Relaxed surfaces of Mn3Ta2O8 (I41/a)

Miller indices refer to the conventional cell with roughly a = 11.3 Å, c = 9.8 Å. A slab's termination, or an adsorbate's site, needn't be the most stable one. Unless it was free, the lattice is the bulk crystal's, which may come from another functional.

A (100) slab (24 Mn, 64 O and 16 Ta atoms), relaxed in r2SCAN+U:
104
Lattice="9.8293 0 0 0 11.2738 0 0 0 27.0562" pbc="T T F"
O 0.737 3.704 7.924
O 1.723 9.339 7.925
Mn 8.919 4.943 8.481
Mn 3.369 10.579 8.481
O 3.619 3.338 8.829
O 8.67 8.975 8.83
O 4.74 0.727 8.904
Ta 2.105 4.578 8.925
O 7.548 6.364 8.904
Ta 0.354 10.215 8.924
O 8.956 0.435 8.955
O 3.332 6.072 8.956
O 1.762 0.443 9.101
O 0.698 6.08 9.102
Mn 0.336 2.091 9.366
Mn 2.123 7.728 9.366
Ta 4.765 2.251 9.924
Ta 7.523 7.888 9.924
O 8.574 3.438 9.958
O 3.715 9.074 9.959
O 5.84 3.994 10.284
O 6.449 9.63 10.284
Mn 7.549 0.059 10.378
Mn 4.739 5.695 10.378
O 1.623 4.082 10.618
O 0.836 9.719 10.618
O 6.467 1.685 10.871
O 5.822 7.322 10.871
Mn 2.267 0.115 11.129
Mn 0.193 5.753 11.13
O 0.722 1.567 11.427
O 3.6 2 11.37
Ta 7.39 3.454 11.41
O 1.737 7.205 11.428
O 8.688 7.638 11.371
Ta 4.899 9.091 11.41
O 8.239 5.044 12.165
O 4.049 10.68 12.165
O 3.889 5.308 12.289
O 8.399 10.946 12.289
Mn 2.15 3.267 12.423
Mn 0.309 8.904 12.423
O 8.389 2.454 12.864
O 3.9 8.09 12.864
Ta 9.781 0.952 13.05
O 5.95 3.439 12.976
O 6.339 9.076 12.976
Mn 4.533 1.303 13.109
O 1.241 5.111 13.08
Ta 2.508 6.588 13.05
Mn 7.756 6.94 13.11
O 1.217 10.748 13.08
Mn 9.447 4.334 13.947
Mn 2.842 9.97 13.947
O 6.156 0.526 13.976
Ta 4.866 4.685 14.007
O 6.132 6.163 13.976
Ta 7.422 10.322 14.006
O 1.036 2.198 14.08
O 1.425 7.835 14.081
O 3.475 3.183 14.192
O 8.815 8.821 14.192
Mn 7.065 2.37 14.633
Mn 5.224 8.007 14.633
O 8.804 0.329 14.767
O 3.484 5.965 14.767
O 3.324 0.593 14.892
O 8.964 6.23 14.891
Ta 2.475 2.183 15.647
O 5.637 4.069 15.629
Ta 9.814 7.82 15.646
O 6.651 9.706 15.628
O 8.515 3.636 15.686
O 3.774 9.273 15.686
Mn 7.182 5.522 15.928
Mn 5.107 11.158 15.927
O 1.552 3.952 16.185
O 0.907 9.589 16.185
O 6.538 1.555 16.438
O 5.751 7.192 16.438
Mn 2.634 5.578 16.678
Mn 9.654 11.215 16.678
O 0.925 1.643 16.772
O 1.535 7.28 16.772
O 3.659 2.199 17.098
Ta 9.68 3.386 17.132
O 8.63 7.836 17.097
Ta 2.609 9.022 17.132
Mn 5.251 3.546 17.691
Mn 7.038 9.183 17.69
O 6.676 5.193 17.955
O 5.613 10.83 17.954
Ta 7.02 1.059 18.132
O 4.041 5.202 18.101
Ta 5.269 6.696 18.132
O 8.247 10.839 18.101
O 8.533 2.299 18.227
O 9.655 4.91 18.152
O 3.755 7.935 18.227
O 2.634 10.546 18.152
Mn 4.005 0.694 18.575
Mn 8.284 6.332 18.576
O 5.652 1.933 19.132
O 6.637 7.571 19.132

A (211) slab (36 Mn, 96 O and 24 Ta atoms), relaxed in r2SCAN+U with the first 80 atoms held:
156
Lattice="9.365 0 0 -1.6275 14.8682 0 0 0 30.1787" pbc="T T F"
O 1.709 9.242 11.697
Ta 1.644 3.84 11.828
Mn 5.047 5.166 11.86
Mn 8.162 6.36 11.938
O 7.786 11.285 11.936
O 2.412 1.858 11.961
O 4.88 10.341 12.001
O 5.494 2.632 12.175
O 5.529 13.079 12.191
Mn 2.103 7.154 12.286
Mn -0.515 9.588 12.427
O 3.2 4.754 12.534
O 2.421 12.237 12.503
Ta 5.211 8.438 12.593
Ta 6.257 11.538 13.099
O 0.531 0.354 13.159
O -0.318 7.74 13.19
Mn 2.618 10.388 13.265
Mn 0 12.822 13.407
O 7.602 2.476 13.517
O 5.939 6.897 13.502
O 1.319 3.25 13.732
O 6.588 9.636 13.692
O 3.683 8.691 13.757
Mn 3.307 13.616 13.755
Mn 6.421 14.811 13.832
Ta 2.087 1.268 13.865
O 0.394 10.734 13.996
O 6.055 0.368 14.149
O 1.35 14.434 14.073
O 7.331 12.666 14.244
Ta 5.735 2.275 14.261
O 3.811 2.178 14.393
O 5.632 4.286 14.421
O 8.184 5.486 14.378
O 1.814 6.52 14.378
Mn 8.889 3.623 14.529
O 4.771 11.656 14.462
Mn 3.157 4.862 14.593
Ta 0.03 7 14.946
Ta 6.28 5.914 15.233
Mn 3.153 8.052 15.586
O 1.539 1.258 15.717
Mn 6.786 9.291 15.65
O 4.496 6.393 15.801
O 7.491 7.427 15.801
O 0.678 8.628 15.758
O 2.499 10.736 15.786
O 8.344 0.248 15.934
Ta 0.575 10.639 15.917
O 0.255 12.546 16.03
O 3.333 13.348 16.105
O 5.916 2.18 16.183
Ta 4.223 11.646 16.314
Mn 7.626 12.971 16.347
O 2.627 4.222 16.422
O 4.991 9.664 16.447
Mn 1.376 14.166 16.424
O -0.278 3.278 16.487
O 0.371 6.017 16.677
O 8.073 10.438 16.661
Mn 6.31 0.091 16.772
Mn 3.692 2.525 16.913
O 6.628 5.174 16.989
O 5.779 12.56 17.02
Ta 0.053 1.375 17.079
Ta 1.099 4.476 17.585
O 3.11 8.159 17.645
O 3.889 0.677 17.676
Mn 6.825 3.326 17.751
Mn 4.207 5.76 17.893
O 0.816 10.282 18.003
O -0.847 14.703 17.988
O 7.889 1.629 18.243
O 1.43 2.573 18.178
Mn 7.513 6.553 18.241
O 3.898 11.056 18.218
Mn 1.263 7.748 18.318
Ta 4.666 9.073 18.351
O 4.601 3.671 18.482
O 5.375 3.985 7.584
O 2.417 5.103 7.83
Mn 5.915 2.029 8.18
Ta 3.753 4.107 8.624
O 5.913 7.666 8.552
O 6.449 0.193 8.747
O 3.999 2.205 8.996
Mn 6.706 5.074 8.996
O 3.384 9.546 9.108
O -0.152 9.116 9.17
Mn 0.927 5.741 9.264
Mn 4.019 7.361 9.275
O 6.811 10.229 9.344
O 8.255 6.489 9.369
Ta 7.371 8.342 9.436
O 7.036 3.034 9.576
O 1.958 7.437 9.653
O 4.692 5.306 9.784
Ta 1.651 9.342 9.81
Mn 4.875 10.686 9.867
O 1.347 11.367 9.89
O 3.963 12.518 9.891
O 6.983 13.518 9.903
Mn 8.057 11.783 9.973
O 2.308 3.877 10.078
Ta 5.188 14.116 10.262
Ta 2.151 12.908 10.792
Mn 4.137 1.635 10.938
O 0.43 13.681 11.034
Mn 0.382 0.149 11.11
O 3.18 14.563 11.054
O 7.554 0.792 11.257
O 6.934 8.203 11.272
Ta 7.38 2.833 11.419
O -0.087 2.963 11.373
O 4.174 7.436 11.398
O 7.028 4.765 11.578
O 0.77 5.588 11.612
O 5.54 7.325 18.567
O -0.718 8.149 18.602
O 2.136 5.478 18.781
O 6.398 9.948 18.805
Ta -1.07 10.08 18.76
O 8.741 4.711 18.907
O -1.246 12.122 18.923
Mn 5.929 12.769 19.069
O 1.502 13.219 19.125
O 4.252 14.1 19.144
Mn 2.173 11.28 19.241
Ta 4.159 0.006 19.386
Ta -0.505 13.667 19.917
O 4.003 9.038 20.101
Mn 7.617 1.134 20.206
O 2.347 0.397 20.288
O 4.964 1.546 20.289
Mn 1.435 2.228 20.311
O 7.065 14.268 20.276
Ta 4.659 3.572 20.368
O 1.618 7.609 20.395
O 4.353 5.477 20.526
O -0.726 9.88 20.602
Ta 8.304 4.573 20.743
O 8.864 2.686 20.836
O 7.42 6.425 20.81
Mn 2.291 5.554 20.905
Mn 5.382 7.174 20.914
O 6.463 3.798 21.008
O 2.926 3.368 21.07
Mn -0.396 7.84 21.182
O 2.312 10.709 21.182
O -0.139 12.722 21.432
O 0.397 5.25 21.627
Ta 2.557 8.808 21.555
Mn 0.395 10.885 21.998
O 3.893 7.81 22.349
O 0.935 8.93 22.595

A (121) slab (36 Mn, 96 O and 24 Ta atoms), relaxed in r2SCAN+U:
156
Lattice="9.365 0 0 1.6275 14.8682 0 0 0 29.4385" pbc="T T F"
Mn 6.941 3.647 8.015
O 8.272 0.341 8.088
O 4.973 4.239 8.123
O 3.305 10.343 8.304
O 7.687 5.375 8.367
O 10.259 8.871 8.46
Mn 8.469 9.542 8.638
Mn 4.594 6.131 8.652
O 6.501 9.754 8.929
O 3.408 14.497 8.932
Mn 6.479 0.199 9.005
Mn 3.073 12.221 9.005
O 6.197 2.253 9.202
O 3.017 7.144 9.193
Ta 2.483 9.077 9.363
Ta 9.373 0.392 9.562
O 8.72 11.328 9.571
Ta 4.423 3.209 9.708
O 6.482 14.123 9.662
O 9.477 2.266 9.889
O 3.045 4.533 9.926
O 5.978 6.971 9.866
O 3.491 1.616 9.992
Ta 7.925 6.244 9.983
Mn 6.798 12.061 10.049
O 10.803 13.204 9.989
O 9.791 5.999 10.059
O 8.131 8.174 10.36
Ta 6.048 8.913 10.542
O 1.862 10.551 10.508
O 4.478 12.602 10.509
Ta 4.715 14.544 10.471
O 4.207 9.165 10.681
O 7.736 0.414 10.755
Ta 2.212 6.073 10.876
Mn 7.425 2.511 10.987
Ta 9.887 11.859 10.969
O 1.386 0.375 11.319
O 5.235 3.612 11.308
O 1.853 7.936 11.301
O 7.521 5.205 11.51
O 6.376 10.607 11.499
Mn 1.212 2.669 11.611
O 8.274 12.714 11.727
Mn 9.428 8.594 11.884
Mn 4.223 11.121 11.913
O 3.757 6.253 12.08
Mn 7.936 14.602 12.206
O 1.416 4.939 12.272
O 5.448 14.636 12.328
Mn 5.572 5.451 12.395
O 6.227 8.115 12.435
O 9.486 10.496 12.53
O 8.729 2.758 12.634
O 1.834 12.387 12.596
O 6.243 1.657 12.904
Mn 2.127 14.355 12.868
Mn 3.564 8.067 13.029
Mn 4.331 2.305 13.083
Mn 8.831 4.939 13.107
Mn 7.495 11.386 13.094
O 3.057 10.003 13.226
O 2.274 2.409 13.344
O 8.697 7.731 13.541
O 4.99 12.126 13.638
O 9.712 14.756 13.735
Ta 1.585 10.961 13.938
O 4.597 4.156 14.014
Ta 7.749 1.918 14.099
Mn 2.559 5.028 14.131
Ta 6.752 8.176 14.277
O 7.187 13.792 14.282
Ta 5.24 13.879 14.269
O 6.376 6.203 14.372
O 2.313 7.183 14.518
O 3.385 14.624 14.46
O 7.024 10.114 14.557
O 7.24 3.615 14.743
O 9.391 12.086 14.702
O 9.609 5.586 14.888
O 4.954 8.518 14.927
O 3.881 1.078 14.985
O 10.256 9.497 15.073
Ta 2.026 1.823 15.176
O 9.444 1.909 15.163
Ta 9.88 7.525 15.168
Mn 4.705 10.671 15.314
Ta 8.882 13.784 15.345
O 2.669 11.545 15.432
Ta 5.682 4.739 15.507
O 6.92 0.945 15.71
O 2.275 3.575 15.809
O 7.935 7.968 15.903
O 4.992 13.294 16.102
O 4.211 5.698 16.221
Mn 7.8 10.765 16.337
Mn 9.137 4.316 16.352
Mn 3.702 7.634 16.414
Mn 2.935 13.395 16.362
O 10.388 14.044 16.541
Mn 5.14 1.346 16.577
O 5.434 3.314 16.85
O 7.902 12.944 16.81
O 7.146 5.205 16.916
O 1.04 7.586 17.009
O 1.819 1.065 17.117
Mn 1.695 10.25 17.051
Mn 8.694 1.098 17.238
O 5.85 10.763 17.172
O 3.511 9.448 17.363
Mn 3.043 4.581 17.533
Mn 7.205 7.107 17.561
O 8.359 2.987 17.718
Mn 6.054 13.031 17.834
O 9.111 10.501 17.934
O 0.89 5.096 17.95
O 4.253 0.459 18.126
O 5.415 7.765 18.145
O 2.035 12.09 18.136
Ta 6.745 3.843 18.476
Mn 9.207 13.189 18.456
Ta 5.055 9.628 18.569
O 7.268 0.418 18.69
O 3.061 6.536 18.764
O 2.789 3.099 18.935
O 5.405 5.149 18.938
Ta 1.219 6.791 18.904
Ta 2.553 1.156 18.973
O 8.501 7.53 19.084
Mn 0.466 3.635 19.392
O 6.841 9.704 19.384
O 5.83 2.497 19.458
Ta 8.707 9.459 19.46
O 4.221 11.167 19.519
O 3.778 14.085 19.455
O 1.29 8.736 19.574
O 7.154 13.435 19.556
Ta 2.845 12.492 19.737
O 0.785 1.576 19.783
Ta 5.631 0.441 19.883
O 7.914 4.376 19.873
Ta 4.784 6.624 20.082
O 10.435 13.447 20.241
O 4.249 8.557 20.252
Mn 8.525 0.632 20.439
Mn 4.195 3.479 20.44
O 3.86 1.205 20.513
O 0.767 5.96 20.521
Mn 8.163 6.162 20.807
Mn 2.673 9.571 20.792
O 6.372 6.831 20.985
O 3.962 5.357 21.142
O 8.946 10.327 21.078
O 2.294 11.463 21.323
O 6.732 0.49 21.357
Mn 9.691 12.054 21.43

A (101) slab (24 Mn, 64 O and 16 Ta atoms), relaxed in r2SCAN+U with the first 44 atoms held:
104
Lattice="9.365 0 0 -2.5792 9.0028 0 0 0 29.4515" pbc="T T F"
O 6.508 3.968 11.646
O 8.443 1.223 11.93
Mn 0.476 6.7 11.947
Mn 2.214 3.758 12.042
O 2.51 5.879 12.173
O 0.221 4.109 12.439
O 4.062 3.122 12.507
O -1.945 7.649 12.457
Mn 4.105 1.06 12.57
O 1.63 1.279 13.13
O 5.07 5.745 13.197
Ta 3.583 7.113 13.202
Ta 5.617 3.9 13.36
O 2.055 8.293 13.358
Mn 7.737 1.227 13.8
O 5.943 2.051 14.105
O 0.081 6.286 14.077
O 7.342 4.502 14.223
Ta -0.099 4.378 14.331
O 4.96 8.306 14.305
Mn 7.223 7.042 14.362
O 1.768 3.654 14.593
O -0.341 2.329 14.859
Ta 1.527 1.604 15.121
O 3.253 6.679 15.147
Mn 0.991 7.943 15.09
O 3.451 1.481 15.228
O 4.849 3.931 15.346
O -1.233 8.7 15.374
Mn 3.055 4.756 15.652
Ta 5.175 2.082 16.092
O 6.158 6.693 16.093
Ta 4.63 7.873 16.25
O 5.723 0.238 16.254
O -0.203 4.704 16.322
O 6.73 2.861 16.944
Mn 6.687 4.922 16.882
O 1.206 1.874 17.012
O 0.793 7.336 16.995
O 8.283 0.104 17.279
Mn 8.578 2.224 17.41
O 2.35 4.76 17.522
Mn -1.627 8.286 17.504
O 4.284 2.015 17.805
O 5.225 5.873 6.515
O 0.491 2.007 7.805
Mn 8.027 2.864 7.805
O 7.926 4.965 7.795
Ta 5.996 5.153 7.903
O -0.465 7.531 7.889
O 5.684 3.326 8.034
Mn 1.024 0.11 8.154
O 1.154 4.536 8.288
O 3.03 1.376 8.533
Ta 0.039 6.009 8.799
Ta 1.942 2.833 8.936
O 3.777 8.441 8.961
Mn 1.628 8.934 9.435
O 7.567 2.129 9.596
O 5.388 5.875 9.574
O 1.526 6.858 9.714
O 3.261 3.947 9.868
O 6.642 8.794 9.943
Mn 3.391 6.134 10.004
Mn 5.2 3.048 10.102
Ta 7.205 0.351 10.282
O -0.874 5.788 10.435
O 1.186 2.277 10.564
O 5.434 1.104 10.879
Mn 8.409 3.233 11.097
O 0.114 8.858 11.075
Mn 6.53 6.184 11.23
Ta 0.914 0.332 11.585
O 4.389 7.868 11.612
O 3.824 7.118 17.839
Ta 0.514 5.651 17.867
Mn 1.684 8.801 18.221
Mn 2.384 2.75 18.355
O -1.265 6.127 18.377
O 5.359 4.879 18.572
O 0.242 3.706 18.888
O 2.302 0.195 19.017
Ta 3.588 5.631 19.169
Mn 5.593 2.935 19.349
Mn 4.822 8.852 19.448
O 1.571 6.191 19.508
O 7.532 2.036 19.584
O 6.688 8.128 19.738
O 5.405 0.108 19.877
O 3.226 3.854 19.855
Mn 6.586 6.052 20.017
Ta -0.514 3.15 20.515
O 4.437 6.545 20.49
Ta -1.19 8.977 20.653
O 7.763 4.607 20.919
O 0.275 1.447 21.164
Mn 0.403 5.873 21.297
O 5.109 2.657 21.417
Ta 4.797 0.831 21.548
Mn 2.766 3.118 21.646
O 0.936 3.976 21.647
O -0.686 7.455 21.563
O 2.868 1.018 21.657
O 5.569 0.111 22.936
